Relaxed structures from a DFT study of W at the Σ9 (114)[1-10] symmetric tilt grain boundary in bcc Mo

They can include metastable forms and reference structures, such as a clean host or a free molecule. Learned potentials proposed many of the starting structures, and made any amorphous part.

A periodic cell (Mo143W), relaxed in r2SCAN with the first 20 atoms held:
144
Lattice="8.9117 0 0 0 9.4523 0 0 0 27.2938" pbc="T T T"
Mo 1.114 3.699 0.082
Mo 5.57 3.699 0.082
Mo 3.342 8.425 0.082
Mo 7.798 8.425 0.082
Mo 1.114 1.07 0.304
Mo 5.57 1.07 0.304
Mo 3.342 5.796 0.304
Mo 7.798 5.796 0.304
Mo 3.342 3.192 1.466
Mo 7.798 3.192 1.466
Mo 1.114 7.918 1.466
Mo 5.57 7.918 1.466
Mo 3.342 0.528 25.355
Mo 7.798 0.528 25.355
Mo 1.114 5.255 25.355
Mo 5.57 5.255 25.355
Mo 3.342 3.078 26.033
Mo 7.798 3.078 26.033
Mo 1.114 7.804 26.033
Mo 5.57 7.804 26.033
Mo 3.341 0.617 2.09
Mo 7.797 0.617 2.09
Mo 1.113 5.343 2.09
Mo 5.569 5.343 2.09
Mo 1.114 2.648 2.862
Mo 5.57 2.648 2.862
Mo 3.342 7.374 2.862
Mo 7.798 7.374 2.862
Mo 1.115 0.044 3.56
Mo 5.57 0.044 3.56
Mo 3.342 4.77 3.559
Mo 7.798 4.77 3.559
Mo 3.342 2.109 4.347
Mo 7.798 2.109 4.347
Mo 1.114 6.835 4.347
Mo 5.571 6.835 4.347
Mo 1.115 4.228 5.049
Mo 5.571 4.228 5.049
Mo 3.343 8.954 5.049
Mo 7.799 8.954 5.049
Mo 1.114 1.592 5.816
Mo 5.57 1.592 5.816
Mo 3.342 6.318 5.817
Mo 7.798 6.318 5.817
Mo 3.342 3.701 6.528
Mo 7.798 3.701 6.528
Mo 1.114 8.427 6.528
Mo 5.57 8.427 6.528
Mo 7.797 1.05 7.313
Mo 3.341 1.051 7.315
Mo 1.113 5.778 7.313
Mo 5.569 5.778 7.313
Mo 1.114 3.16 8.024
Mo 5.568 3.16 8.024
Mo 3.341 7.886 8.026
Mo 7.797 7.886 8.026
Mo 1.113 0.524 8.794
Mo 5.568 0.524 8.794
Mo 7.796 5.25 8.795
Mo 3.341 5.251 8.792
Mo 3.341 2.642 9.494
Mo 7.797 2.641 9.493
Mo 1.114 7.369 9.495
Mo 5.568 7.369 9.495
Mo 1.115 4.71 10.279
Mo 5.567 4.71 10.279
Mo 3.341 9.436 10.285
Mo 7.797 9.434 10.282
Mo 1.112 2.104 10.984
Mo 5.57 2.104 10.984
Mo 3.341 6.83 10.984
Mo 7.797 6.827 10.983
Mo 3.342 4.134 11.746
Mo 1.115 8.859 11.749
Mo 5.569 8.859 11.749
W 7.798 4.135 11.753
Mo 3.342 1.565 12.38
Mo 7.798 1.555 12.38
Mo 1.113 6.289 12.382
Mo 5.571 6.289 12.382
Mo 1.088 3.665 13.511
Mo 5.592 3.665 13.511
Mo 3.34 8.38 13.55
Mo 7.796 8.395 13.542
Mo 1.118 1.026 13.761
Mo 5.571 1.026 13.761
Mo 3.344 5.748 13.763
Mo 7.8 5.769 13.777
Mo 3.343 1.624 15.11
Mo 7.799 1.623 15.113
Mo 1.12 6.345 15.115
Mo 5.567 6.345 15.115
Mo 3.342 4.167 15.784
Mo 7.798 4.168 15.784
Mo 1.116 8.892 15.777
Mo 5.569 8.892 15.777
Mo 1.113 2.129 16.491
Mo 5.57 2.129 16.491
Mo 3.342 6.855 16.494
Mo 7.798 6.857 16.496
Mo 3.342 0 17.198
Mo 7.797 0 17.199
Mo 1.114 4.726 17.202
Mo 5.569 4.726 17.202
Mo 3.342 2.656 17.995
Mo 7.798 2.656 17.996
Mo 1.115 7.383 17.996
Mo 5.569 7.383 17.996
Mo 1.114 0.527 18.71
Mo 5.57 0.527 18.71
Mo 3.342 5.253 18.712
Mo 7.798 5.253 18.713
Mo 1.114 3.144 19.461
Mo 5.57 3.144 19.461
Mo 3.342 7.871 19.462
Mo 7.798 7.871 19.462
Mo 3.342 1.028 20.169
Mo 7.798 1.028 20.169
Mo 1.114 5.755 20.17
Mo 5.57 5.754 20.17
Mo 3.342 3.668 20.972
Mo 7.798 3.668 20.972
Mo 1.115 8.395 20.971
Mo 5.57 8.395 20.971
Mo 1.115 1.552 21.679
Mo 5.57 1.552 21.679
Mo 3.342 6.279 21.68
Mo 7.798 6.279 21.68
Mo 1.114 4.169 22.429
Mo 5.57 4.169 22.429
Mo 3.342 8.896 22.429
Mo 7.798 8.896 22.429
Mo 3.342 2.041 23.146
Mo 7.798 2.041 23.146
Mo 1.114 6.768 23.146
Mo 5.57 6.768 23.146
Mo 3.343 4.697 23.94
Mo 7.799 4.697 23.94
Mo 1.115 9.423 23.94
Mo 5.571 9.423 23.94
Mo 1.115 2.568 24.649
Mo 5.571 2.568 24.649
Mo 3.343 7.295 24.649
Mo 7.799 7.295 24.649

A periodic cell (Mo143W), relaxed in r2SCAN with the first 20 atoms held:
144
Lattice="8.9117 0 0 0 9.4523 0 0 0 27.2938" pbc="T T T"
Mo 1.114 3.699 0.082
Mo 5.57 3.699 0.082
Mo 3.342 8.425 0.082
Mo 7.798 8.425 0.082
Mo 1.114 1.07 0.304
Mo 5.57 1.07 0.304
Mo 3.342 5.796 0.304
Mo 7.798 5.796 0.304
Mo 3.342 3.192 1.466
Mo 7.798 3.192 1.466
Mo 1.114 7.918 1.466
Mo 5.57 7.918 1.466
Mo 3.342 0.528 25.355
Mo 7.798 0.528 25.355
Mo 1.114 5.255 25.355
Mo 5.57 5.255 25.355
Mo 3.342 3.078 26.033
Mo 7.798 3.078 26.033
Mo 1.114 7.804 26.033
Mo 5.57 7.804 26.033
Mo 3.343 0.626 2.09
Mo 7.799 0.627 2.09
Mo 1.115 5.353 2.091
Mo 5.571 5.353 2.09
Mo 1.116 2.664 2.863
Mo 5.572 2.664 2.863
Mo 3.344 7.39 2.863
Mo 7.8 7.39 2.864
Mo 1.117 0.064 3.559
Mo 5.572 0.064 3.559
Mo 3.344 4.79 3.559
Mo 7.801 4.79 3.559
Mo 3.344 2.134 4.352
Mo 7.8 2.134 4.352
Mo 1.116 6.86 4.352
Mo 5.572 6.86 4.352
Mo 1.117 4.259 5.054
Mo 5.573 4.259 5.053
Mo 3.345 8.985 5.052
Mo 7.801 8.985 5.052
Mo 1.117 1.63 5.816
Mo 5.573 1.63 5.817
Mo 3.345 6.356 5.817
Mo 7.801 6.356 5.817
Mo 3.345 3.741 6.531
Mo 7.801 3.741 6.531
Mo 1.117 8.466 6.53
Mo 5.573 8.467 6.531
Mo 3.345 1.096 7.323
Mo 7.8 1.096 7.323
Mo 1.117 5.822 7.324
Mo 5.572 5.822 7.325
Mo 1.116 3.21 8.034
Mo 5.572 3.211 8.03
Mo 3.344 7.937 8.031
Mo 7.8 7.937 8.031
Mo 1.116 0.584 8.783
Mo 5.572 0.585 8.785
Mo 3.345 5.312 8.786
Mo 7.799 5.312 8.786
Mo 3.345 2.705 9.502
Mo 7.801 2.705 9.502
Mo 1.117 7.432 9.502
Mo 5.573 7.432 9.503
Mo 3.345 0.048 10.289
Mo 7.801 0.048 10.289
Mo 1.117 4.777 10.292
Mo 5.573 4.773 10.291
W 1.118 2.171 11.006
Mo 5.574 2.172 11.001
Mo 3.346 6.899 11.003
Mo 7.802 6.899 11.003
Mo 3.342 4.196 11.713
Mo 7.805 4.196 11.712
Mo 1.118 8.929 11.707
Mo 5.573 8.922 11.71
Mo 3.354 1.645 12.389
Mo 7.794 1.645 12.389
Mo 1.119 6.381 12.388
Mo 5.574 6.371 12.386
Mo 1.119 1.022 13.728
Mo 5.575 1.021 13.732
Mo 3.345 5.749 13.73
Mo 7.804 5.749 13.73
Mo 1.114 3.65 13.906
Mo 5.57 3.655 13.941
Mo 3.344 8.382 13.945
Mo 7.796 8.382 13.944
Mo 3.341 1.54 15.115
Mo 7.802 1.54 15.115
Mo 1.116 6.266 15.114
Mo 5.572 6.265 15.112
Mo 3.342 4.101 15.738
Mo 7.799 4.1 15.738
Mo 1.115 8.827 15.739
Mo 5.571 8.826 15.74
Mo 1.115 2.062 16.511
Mo 5.571 2.062 16.509
Mo 3.342 6.787 16.51
Mo 7.799 6.787 16.51
Mo 1.115 4.662 17.204
Mo 5.571 4.662 17.204
Mo 3.342 9.389 17.206
Mo 7.798 9.389 17.206
Mo 3.344 2.593 18
Mo 7.799 2.593 18
Mo 1.115 7.319 18
Mo 5.571 7.319 18
Mo 1.115 0.469 18.7
Mo 5.571 0.468 18.7
Mo 3.343 5.195 18.7
Mo 7.799 5.195 18.7
Mo 1.115 3.096 19.463
Mo 5.571 3.096 19.463
Mo 3.343 7.822 19.463
Mo 7.799 7.822 19.463
Mo 3.343 0.985 20.177
Mo 7.799 0.985 20.177
Mo 1.115 5.711 20.177
Mo 5.571 5.711 20.177
Mo 3.343 3.63 20.972
Mo 7.799 3.63 20.972
Mo 1.115 8.356 20.972
Mo 5.571 8.356 20.972
Mo 1.115 1.516 21.678
Mo 5.571 1.516 21.678
Mo 3.343 6.243 21.678
Mo 7.799 6.243 21.678
Mo 1.115 4.141 22.431
Mo 5.571 4.141 22.431
Mo 3.343 8.867 22.431
Mo 7.799 8.867 22.431
Mo 3.343 2.021 23.149
Mo 7.798 2.021 23.149
Mo 1.115 6.747 23.148
Mo 5.571 6.747 23.148
Mo 3.343 4.681 23.938
Mo 7.799 4.681 23.938
Mo 1.115 9.407 23.937
Mo 5.571 9.406 23.937
Mo 1.115 2.557 24.648
Mo 5.571 2.557 24.648
Mo 3.343 7.283 24.648
Mo 7.799 7.283 24.648

A periodic cell (Mo143W), relaxed in r2SCAN with the first 20 atoms held:
144
Lattice="8.9117 0 0 0 9.4523 0 0 0 27.2938" pbc="T T T"
Mo 1.114 3.699 0.082
Mo 5.57 3.699 0.082
Mo 3.342 8.425 0.082
Mo 7.798 8.425 0.082
Mo 1.114 1.07 0.304
Mo 5.57 1.07 0.304
Mo 3.342 5.796 0.304
Mo 7.798 5.796 0.304
Mo 3.342 3.192 1.466
Mo 7.798 3.192 1.466
Mo 1.114 7.918 1.466
Mo 5.57 7.918 1.466
Mo 3.342 0.528 25.355
Mo 7.798 0.528 25.355
Mo 1.114 5.255 25.355
Mo 5.57 5.255 25.355
Mo 3.342 3.078 26.033
Mo 7.798 3.078 26.033
Mo 1.114 7.804 26.033
Mo 5.57 7.804 26.033
Mo 3.343 0.627 2.089
Mo 7.799 0.627 2.089
Mo 1.115 5.353 2.089
Mo 5.571 5.353 2.089
Mo 1.116 2.664 2.862
Mo 5.572 2.664 2.862
Mo 3.344 7.391 2.863
Mo 7.8 7.39 2.862
Mo 1.116 0.065 3.558
Mo 5.572 0.065 3.558
Mo 3.344 4.791 3.558
Mo 7.8 4.791 3.558
Mo 3.343 2.135 4.351
Mo 7.799 2.135 4.351
Mo 1.115 6.861 4.351
Mo 5.571 6.861 4.351
Mo 1.116 4.26 5.051
Mo 5.572 4.26 5.051
Mo 3.344 8.986 5.051
Mo 7.8 8.986 5.051
Mo 1.116 1.631 5.815
Mo 5.572 1.631 5.815
Mo 3.344 6.357 5.815
Mo 7.8 6.357 5.815
Mo 3.344 3.741 6.529
Mo 7.8 3.741 6.529
Mo 1.116 8.467 6.529
Mo 5.572 8.467 6.529
Mo 3.343 1.097 7.322
Mo 7.799 1.097 7.322
Mo 1.116 5.823 7.323
Mo 5.571 5.823 7.323
Mo 1.115 3.212 8.028
Mo 5.571 3.212 8.028
Mo 3.343 7.937 8.029
Mo 7.799 7.937 8.029
Mo 1.115 0.586 8.781
Mo 5.571 0.586 8.781
Mo 3.343 5.312 8.782
Mo 7.799 5.312 8.782
Mo 3.344 2.707 9.5
Mo 7.799 2.707 9.5
Mo 1.115 7.433 9.501
Mo 5.572 7.433 9.501
Mo 3.344 0.046 10.287
Mo 7.8 0.046 10.288
Mo 1.116 4.773 10.288
Mo 5.571 4.773 10.288
Mo 1.116 2.172 10.998
Mo 5.573 2.172 10.998
Mo 3.345 6.898 11.001
Mo 7.8 6.896 11.001
Mo 3.344 4.199 11.707
Mo 7.8 4.199 11.704
Mo 1.114 8.924 11.703
Mo 5.574 8.924 11.703
Mo 3.345 1.645 12.382
Mo 7.801 1.651 12.382
Mo 1.117 6.374 12.385
Mo 5.573 6.374 12.385
Mo 1.107 1.024 13.723
Mo 5.582 1.024 13.723
Mo 7.801 5.745 13.728
Mo 3.345 5.754 13.725
Mo 7.796 8.376 13.947
Mo 1.127 3.653 13.955
Mo 5.554 3.653 13.956
Mo 3.341 8.391 13.987
W 3.342 1.53 15.112
Mo 7.798 1.537 15.113
Mo 1.112 6.262 15.113
Mo 5.572 6.262 15.113
Mo 3.341 4.107 15.739
Mo 7.797 4.098 15.74
Mo 1.114 8.826 15.738
Mo 5.569 8.826 15.737
Mo 1.112 2.059 16.513
Mo 5.571 2.059 16.513
Mo 3.341 6.784 16.511
Mo 7.797 6.787 16.511
Mo 1.113 4.662 17.208
Mo 5.57 4.662 17.208
Mo 3.341 9.383 17.215
Mo 7.797 9.386 17.208
Mo 3.342 2.59 18
Mo 7.798 2.591 18.002
Mo 1.114 7.316 18.001
Mo 5.571 7.316 18.002
Mo 1.113 0.465 18.702
Mo 5.571 0.465 18.702
Mo 3.342 5.192 18.702
Mo 7.798 5.192 18.701
Mo 1.114 3.094 19.465
Mo 5.571 3.094 19.465
Mo 3.342 7.819 19.466
Mo 7.798 7.82 19.465
Mo 3.342 0.984 20.181
Mo 7.798 0.983 20.179
Mo 1.114 5.709 20.179
Mo 5.57 5.709 20.179
Mo 3.343 3.629 20.972
Mo 7.798 3.629 20.973
Mo 1.115 8.354 20.973
Mo 5.57 8.354 20.973
Mo 1.114 1.515 21.679
Mo 5.57 1.515 21.679
Mo 3.342 6.241 21.68
Mo 7.798 6.241 21.679
Mo 1.115 4.14 22.432
Mo 5.57 4.14 22.432
Mo 3.343 8.866 22.432
Mo 7.799 8.866 22.432
Mo 3.342 2.02 23.15
Mo 7.798 2.02 23.15
Mo 1.114 6.746 23.149
Mo 5.57 6.746 23.149
Mo 3.343 4.68 23.938
Mo 7.799 4.68 23.938
Mo 1.115 9.406 23.938
Mo 5.571 9.406 23.938
Mo 1.115 2.556 24.648
Mo 5.571 2.556 24.648
Mo 3.343 7.282 24.649
Mo 7.799 7.282 24.649

A slab (Mo143W), relaxed in r2SCAN with the first 20 atoms held:
144
Lattice="8.9117 0 0 0 9.4523 0 0 0 38.85" pbc="T T F"
Mo 3.34 0.533 18.124
Mo 7.796 0.533 18.124
Mo 1.112 5.259 18.124
Mo 5.568 5.259 18.124
Mo 3.34 3.082 18.81
Mo 7.796 3.082 18.81
Mo 1.112 7.808 18.81
Mo 5.568 7.808 18.81
Mo 1.112 3.729 20.151
Mo 5.568 3.729 20.151
Mo 3.34 8.455 20.151
Mo 7.796 8.455 20.151
Mo 1.112 1.107 20.379
Mo 5.568 1.107 20.379
Mo 3.34 5.833 20.379
Mo 7.796 5.833 20.379
Mo 3.34 3.213 21.536
Mo 7.796 3.213 21.536
Mo 1.112 7.939 21.536
Mo 5.568 7.939 21.536
Mo 1.112 1.05 6.496
Mo 5.568 1.05 6.496
Mo 3.34 5.776 6.496
Mo 7.796 5.776 6.496
Mo 1.11 3.509 7.136
Mo 5.566 3.509 7.136
Mo 3.338 8.235 7.136
Mo 7.794 8.235 7.136
Mo 3.338 1.496 7.759
Mo 7.794 1.496 7.759
Mo 1.11 6.222 7.759
Mo 5.566 6.222 7.759
Mo 3.34 4.136 8.453
Mo 7.795 4.136 8.453
Mo 1.111 8.863 8.453
Mo 5.567 8.863 8.453
Mo 1.111 2.075 9.287
Mo 5.567 2.075 9.287
Mo 3.339 6.802 9.287
Mo 7.795 6.802 9.287
Mo 1.11 4.683 10.005
Mo 5.566 4.683 10.005
Mo 3.338 9.409 10.005
Mo 7.794 9.409 10.005
Mo 3.339 2.57 10.749
Mo 7.795 2.57 10.749
Mo 1.111 7.296 10.749
Mo 5.567 7.296 10.749
Mo 1.111 0.455 11.473
Mo 5.567 0.455 11.473
Mo 3.339 5.181 11.473
Mo 7.795 5.181 11.473
Mo 1.112 3.089 12.247
Mo 5.567 3.089 12.247
Mo 3.34 7.815 12.247
Mo 7.795 7.815 12.247
Mo 3.339 0.99 12.961
Mo 7.795 0.99 12.961
Mo 1.111 5.716 12.961
Mo 5.567 5.716 12.961
Mo 3.34 3.628 13.723
Mo 7.795 3.628 13.723
Mo 1.111 8.354 13.724
Mo 5.567 8.354 13.724
Mo 1.112 1.517 14.447
Mo 5.568 1.517 14.447
Mo 3.34 6.243 14.447
Mo 7.795 6.243 14.447
Mo 1.112 4.141 15.204
Mo 5.568 4.141 15.204
Mo 3.34 8.867 15.204
Mo 7.796 8.867 15.204
Mo 3.341 2.019 15.926
Mo 7.796 2.019 15.926
Mo 1.113 6.745 15.926
Mo 5.569 6.745 15.926
Mo 3.341 4.676 16.703
Mo 7.797 4.676 16.703
Mo 1.113 9.402 16.703
Mo 5.569 9.402 16.703
Mo 1.113 2.556 17.424
Mo 5.569 2.556 17.424
Mo 3.341 7.282 17.424
Mo 7.797 7.282 17.424
Mo 3.34 0.648 22.166
Mo 7.796 0.648 22.166
Mo 1.112 5.374 22.167
Mo 5.568 5.374 22.167
Mo 1.114 2.686 22.932
Mo 5.569 2.686 22.932
Mo 3.341 7.412 22.932
Mo 7.797 7.412 22.932
Mo 1.113 0.086 23.63
Mo 5.569 0.086 23.629
Mo 3.341 4.812 23.63
Mo 7.797 4.812 23.629
Mo 3.34 2.157 24.424
Mo 7.796 2.158 24.423
Mo 1.112 6.883 24.423
Mo 5.568 6.883 24.423
Mo 1.113 4.281 25.135
Mo 5.568 4.281 25.135
Mo 3.341 9.008 25.135
Mo 7.796 9.008 25.135
Mo 1.112 1.651 25.885
Mo 5.568 1.651 25.885
Mo 3.34 6.376 25.884
Mo 7.796 6.376 25.885
Mo 3.341 3.76 26.596
Mo 7.797 3.761 26.596
Mo 1.112 8.486 26.595
Mo 5.569 8.486 26.595
Mo 3.34 1.119 27.388
Mo 7.796 1.119 27.387
Mo 1.112 5.846 27.388
Mo 5.569 5.846 27.388
Mo 1.111 3.236 28.105
Mo 5.569 3.236 28.105
Mo 3.34 7.961 28.103
Mo 7.796 7.962 28.105
Mo 1.11 0.623 28.846
Mo 5.569 0.623 28.846
Mo 3.339 5.35 28.846
Mo 7.795 5.351 28.849
Mo 3.341 2.742 29.563
Mo 7.796 2.742 29.561
Mo 1.112 7.469 29.563
Mo 5.569 7.469 29.562
W 3.34 0.077 30.393
Mo 7.796 0.077 30.403
Mo 1.113 4.803 30.401
Mo 5.568 4.803 30.401
Mo 1.114 2.161 31.097
Mo 5.567 2.161 31.096
Mo 3.34 6.892 31.094
Mo 7.796 6.886 31.095
Mo 3.34 4.18 31.711
Mo 7.795 4.177 31.712
Mo 1.112 8.906 31.718
Mo 5.567 8.906 31.717
Mo 3.341 1.726 32.367
Mo 7.796 1.725 32.358
Mo 1.114 6.446 32.356
Mo 5.568 6.446 32.356

A slab (Mo143W), relaxed in r2SCAN with the first 20 atoms held:
144
Lattice="8.9117 0 0 0 9.4523 0 0 0 38.85" pbc="T T F"
Mo 3.34 0.533 18.124
Mo 7.796 0.533 18.124
Mo 1.112 5.259 18.124
Mo 5.568 5.259 18.124
Mo 3.34 3.082 18.81
Mo 7.796 3.082 18.81
Mo 1.112 7.808 18.81
Mo 5.568 7.808 18.81
Mo 1.112 3.729 20.151
Mo 5.568 3.729 20.151
Mo 3.34 8.455 20.151
Mo 7.796 8.455 20.151
Mo 1.112 1.107 20.379
Mo 5.568 1.107 20.379
Mo 3.34 5.833 20.379
Mo 7.796 5.833 20.379
Mo 3.34 3.213 21.536
Mo 7.796 3.213 21.536
Mo 1.112 7.939 21.536
Mo 5.568 7.939 21.536
Mo 1.112 1.048 6.502
Mo 5.569 1.044 6.493
Mo 3.344 5.775 6.496
Mo 7.79 5.775 6.496
Mo 1.11 3.519 7.125
Mo 5.566 3.506 7.134
Mo 3.34 8.234 7.133
Mo 7.792 8.234 7.132
Mo 3.34 1.495 7.758
Mo 7.793 1.495 7.758
Mo 1.11 6.221 7.757
Mo 5.566 6.219 7.76
Mo 3.337 4.134 8.451
Mo 7.798 4.134 8.451
Mo 1.112 8.858 8.454
Mo 5.568 8.861 8.454
W 1.111 2.071 9.286
Mo 5.567 2.074 9.284
Mo 3.339 6.801 9.286
Mo 7.795 6.801 9.286
Mo 1.11 4.683 10.003
Mo 5.566 4.682 10.005
Mo 3.338 9.409 10.003
Mo 7.795 9.409 10.003
Mo 7.793 2.57 10.75
Mo 1.111 7.294 10.749
Mo 5.567 7.296 10.749
Mo 3.341 2.57 10.75
Mo 1.111 0.455 11.473
Mo 5.567 0.455 11.473
Mo 3.34 5.181 11.472
Mo 7.794 5.182 11.473
Mo 1.112 3.088 12.246
Mo 5.567 3.088 12.247
Mo 3.339 7.815 12.247
Mo 7.796 7.815 12.247
Mo 3.34 0.989 12.961
Mo 7.794 0.989 12.961
Mo 1.111 5.716 12.961
Mo 5.567 5.716 12.961
Mo 3.34 3.628 13.724
Mo 7.795 3.628 13.724
Mo 1.112 8.352 13.725
Mo 5.567 8.354 13.723
Mo 1.112 1.516 14.447
Mo 5.568 1.516 14.447
Mo 3.34 6.242 14.447
Mo 7.795 6.242 14.447
Mo 1.113 4.14 15.203
Mo 5.568 4.14 15.204
Mo 3.34 8.867 15.204
Mo 7.796 8.867 15.204
Mo 3.341 2.019 15.926
Mo 7.797 2.019 15.925
Mo 1.113 6.745 15.926
Mo 5.569 6.745 15.926
Mo 3.341 4.676 16.703
Mo 7.797 4.676 16.703
Mo 1.113 9.402 16.703
Mo 5.569 9.402 16.703
Mo 1.113 2.556 17.424
Mo 5.569 2.557 17.424
Mo 3.341 7.282 17.424
Mo 7.797 7.282 17.424
Mo 3.34 0.647 22.167
Mo 7.796 0.647 22.167
Mo 1.112 5.373 22.167
Mo 5.568 5.373 22.167
Mo 1.113 2.684 22.932
Mo 5.569 2.684 22.932
Mo 3.341 7.41 22.932
Mo 7.797 7.41 22.932
Mo 1.113 0.084 23.63
Mo 5.569 0.083 23.63
Mo 3.341 4.81 23.63
Mo 7.796 4.81 23.63
Mo 3.339 2.155 24.424
Mo 7.795 2.155 24.424
Mo 1.111 6.881 24.424
Mo 5.567 6.881 24.424
Mo 1.111 4.278 25.135
Mo 5.567 4.278 25.135
Mo 3.34 9.004 25.135
Mo 7.795 9.004 25.135
Mo 1.111 1.646 25.885
Mo 5.567 1.646 25.885
Mo 3.339 6.372 25.885
Mo 7.795 6.372 25.885
Mo 3.339 3.756 26.596
Mo 7.795 3.756 26.596
Mo 1.111 8.482 26.596
Mo 5.567 8.482 26.596
Mo 3.339 1.113 27.388
Mo 7.795 1.113 27.388
Mo 1.111 5.84 27.388
Mo 5.567 5.84 27.388
Mo 1.111 3.23 28.105
Mo 5.566 3.229 28.105
Mo 3.338 7.956 28.105
Mo 7.794 7.956 28.105
Mo 1.11 0.617 28.848
Mo 5.566 0.617 28.847
Mo 3.338 5.343 28.848
Mo 7.794 5.343 28.847
Mo 3.339 2.735 29.561
Mo 7.795 2.735 29.561
Mo 1.111 7.462 29.561
Mo 5.567 7.462 29.561
Mo 3.339 0.07 30.402
Mo 7.795 0.07 30.402
Mo 1.111 4.796 30.402
Mo 5.567 4.796 30.402
Mo 1.111 2.155 31.094
Mo 5.566 2.155 31.094
Mo 3.339 6.881 31.094
Mo 7.794 6.881 31.094
Mo 3.338 4.173 31.713
Mo 7.793 4.173 31.713
Mo 1.11 8.899 31.713
Mo 5.566 8.899 31.713
Mo 3.339 1.714 32.356
Mo 7.794 1.714 32.356
Mo 1.111 6.441 32.356
Mo 5.567 6.44 32.356

A slab (Mo143W), relaxed in r2SCAN with the first 20 atoms held:
144
Lattice="8.9117 0 0 0 9.4523 0 0 0 38.85" pbc="T T F"
Mo 3.34 0.533 18.124
Mo 7.796 0.533 18.124
Mo 1.112 5.259 18.124
Mo 5.568 5.259 18.124
Mo 3.34 3.082 18.81
Mo 7.796 3.082 18.81
Mo 1.112 7.808 18.81
Mo 5.568 7.808 18.81
Mo 1.112 3.729 20.151
Mo 5.568 3.729 20.151
Mo 3.34 8.455 20.151
Mo 7.796 8.455 20.151
Mo 1.112 1.107 20.379
Mo 5.568 1.107 20.379
Mo 3.34 5.833 20.379
Mo 7.796 5.833 20.379
Mo 3.34 3.213 21.536
Mo 7.796 3.213 21.536
Mo 1.112 7.939 21.536
Mo 5.568 7.939 21.536
Mo 1.112 1.049 6.497
Mo 5.568 1.049 6.497
Mo 3.34 5.775 6.496
Mo 7.795 5.775 6.497
Mo 1.109 3.508 7.136
Mo 5.565 3.508 7.136
Mo 3.339 8.234 7.136
Mo 7.795 8.234 7.136
Mo 3.338 1.495 7.759
Mo 7.794 1.495 7.759
Mo 1.11 6.221 7.759
Mo 5.566 6.221 7.759
Mo 3.34 4.135 8.454
Mo 7.795 4.135 8.454
Mo 1.111 8.862 8.454
Mo 5.567 8.862 8.454
Mo 1.111 2.074 9.287
Mo 5.567 2.074 9.287
Mo 3.339 6.801 9.287
Mo 7.795 6.801 9.287
Mo 1.11 4.682 10.005
Mo 5.566 4.682 10.005
Mo 3.338 9.408 10.005
Mo 7.794 9.408 10.005
Mo 3.339 2.569 10.749
Mo 7.795 2.569 10.749
Mo 1.111 7.295 10.749
Mo 5.567 7.295 10.749
Mo 1.111 0.455 11.473
Mo 5.567 0.455 11.473
Mo 3.339 5.181 11.473
Mo 7.795 5.181 11.473
Mo 1.111 3.088 12.247
Mo 5.567 3.088 12.247
Mo 3.34 7.814 12.248
Mo 7.795 7.814 12.247
Mo 3.339 0.99 12.961
Mo 7.795 0.99 12.961
Mo 1.111 5.716 12.961
Mo 5.567 5.716 12.961
Mo 3.34 3.628 13.724
Mo 7.795 3.628 13.724
Mo 1.111 8.354 13.724
Mo 5.567 8.354 13.724
Mo 1.112 1.516 14.447
Mo 5.568 1.516 14.447
Mo 3.34 6.242 14.447
Mo 7.795 6.242 14.447
Mo 1.112 4.14 15.204
Mo 5.568 4.14 15.204
Mo 3.34 8.867 15.204
Mo 7.796 8.867 15.204
Mo 3.341 2.019 15.926
Mo 7.796 2.019 15.926
Mo 1.113 6.745 15.926
Mo 5.569 6.745 15.926
Mo 3.341 4.676 16.703
Mo 7.797 4.676 16.703
Mo 1.113 9.402 16.703
Mo 5.569 9.402 16.703
Mo 1.113 2.556 17.424
Mo 5.569 2.556 17.424
Mo 3.341 7.282 17.424
Mo 7.797 7.282 17.424
Mo 3.341 0.647 22.167
Mo 7.796 0.647 22.167
Mo 1.112 5.374 22.167
Mo 5.568 5.374 22.167
Mo 1.113 2.684 22.931
Mo 5.569 2.684 22.932
Mo 3.341 7.41 22.932
Mo 7.797 7.41 22.932
Mo 1.113 0.084 23.629
Mo 5.569 0.084 23.63
Mo 3.341 4.81 23.63
Mo 7.797 4.81 23.63
Mo 3.34 2.155 24.423
Mo 7.796 2.155 24.423
Mo 1.112 6.881 24.423
Mo 5.568 6.881 24.424
Mo 1.112 4.279 25.134
Mo 5.568 4.278 25.135
Mo 3.34 9.005 25.135
Mo 7.796 9.004 25.135
Mo 1.112 1.647 25.884
Mo 5.567 1.648 25.885
Mo 3.34 6.373 25.886
Mo 7.795 6.373 25.886
Mo 3.34 3.757 26.596
Mo 7.796 3.757 26.596
Mo 1.112 8.482 26.595
Mo 5.568 8.483 26.597
Mo 3.341 1.114 27.386
Mo 7.794 1.114 27.386
Mo 1.112 5.842 27.387
Mo 5.567 5.84 27.39
Mo 1.111 3.231 28.102
Mo 5.567 3.231 28.105
Mo 3.34 7.957 28.105
Mo 7.795 7.957 28.105
Mo 1.11 0.617 28.844
Mo 5.566 0.619 28.847
Mo 3.339 5.346 28.848
Mo 7.794 5.346 28.848
Mo 3.339 2.735 29.561
Mo 7.796 2.735 29.561
Mo 1.112 7.464 29.562
Mo 5.568 7.464 29.564
Mo 3.34 0.072 30.404
Mo 7.796 0.072 30.404
Mo 1.112 4.802 30.397
Mo 5.568 4.799 30.405
W 1.112 2.159 31.083
Mo 5.567 2.16 31.094
Mo 3.337 6.884 31.096
Mo 7.798 6.884 31.096
Mo 3.33 4.168 31.714
Mo 7.804 4.167 31.714
Mo 1.11 8.915 31.716
Mo 5.566 8.895 31.712
Mo 3.346 1.714 32.367
Mo 7.789 1.714 32.367
Mo 1.112 6.447 32.358
Mo 5.568 6.437 32.357
